Relaxed crystal structures

CaRhAs2 (Pnma), relaxed in r2SCAN:
{"group": "Pnma", "cell": {"a": 20.088, "b": 3.965, "c": 4.071}, "sites": [["Ca", "4c", 0.115, 0.25, 0.2111], ["Rh", "4c", 0.2509, 0.25, 0.7145], ["As", "4c", 0.0039, 0.25, 0.6966], ["As", "4c", 0.3202, 0.25, 0.214]]}

PrAgAs2 (Pnma), relaxed in r2SCAN:
{"group": "Pnma", "cell": {"a": 21.475, "b": 4.046, "c": 4.104}, "sites": [["Pr", "4c", 0.1153, 0.25, 0.2235], ["Ag", "4c", 0.2502, 0.25, 0.722], ["As", "4c", 0.002, 0.25, 0.6958], ["As", "4c", 0.3371, 0.25, 0.2228]]}

CaMgSb2 (Pnma), relaxed in r2SCAN:
{"group": "Pnma", "cell": {"a": 22.841, "b": 4.414, "c": 4.449}, "sites": [["Ca", "4c", 0.1083, 0.25, 0.2269], ["Mg", "4c", 0.2502, 0.25, 0.7284], ["Sb", "4c", 0.0018, 0.25, 0.7179], ["Sb", "4c", 0.3301, 0.25, 0.2284]]}

CaAgAs2 (Pnma), relaxed in r2SCAN:
{"group": "Pnma", "cell": {"a": 21.305, "b": 3.927, "c": 4.192}, "sites": [["Ca", "4c", 0.1167, 0.25, 0.2089], ["Ag", "4c", 0.2511, 0.25, 0.7122], ["As", "4c", 0.0058, 0.25, 0.6828], ["As", "4c", 0.3346, 0.25, 0.2164]]}
